Relaxed structures: I41/amd Sn(101) on I4/mmm In(101)

2 cells of Sn(101) on 4 of In(101), with [010] along [10-1]; the film is strained by −0.5% and −1.2% in the plane and +1.0% along its normal. The learned potential PET-MAD placed the film on the substrate, for up to three pairs of terminations. DFT then relaxed up to 6 Å on each side of the interface, with the rest of the substrate held and the rest of the film rigid, and the same atoms of each slab alone.

The strained slab of I41/amd Sn(101) alone (Sn20), relaxed in r2SCAN+rVV10:
20
Lattice="0 5.7638 0 -6.614 0 0 0 0 25.6" pbc="T T F"
Sn -2.592 2.883 6.791
Sn -5.867 0.001 6.866
Sn -2.995 0.002 7.627
Sn -6.353 2.883 7.639
Sn -4.013 2.882 9.514
Sn -0.718 0.001 9.561
Sn -4.401 0.001 10.377
Sn -1.099 2.883 10.399
Sn -2.197 0.001 12.455
Sn -5.504 2.883 12.455
Sn -5.887 0.001 13.185
Sn -2.58 2.883 13.185
Sn -3.682 0 15.266
Sn -0.375 2.882 15.266
Sn -0.764 0.001 16.047
Sn -4.071 2.883 16.047
Sn -1.729 2.876 18.029
Sn -5.036 5.758 18.029
Sn -5.466 2.878 18.767
Sn -2.159 5.76 18.767
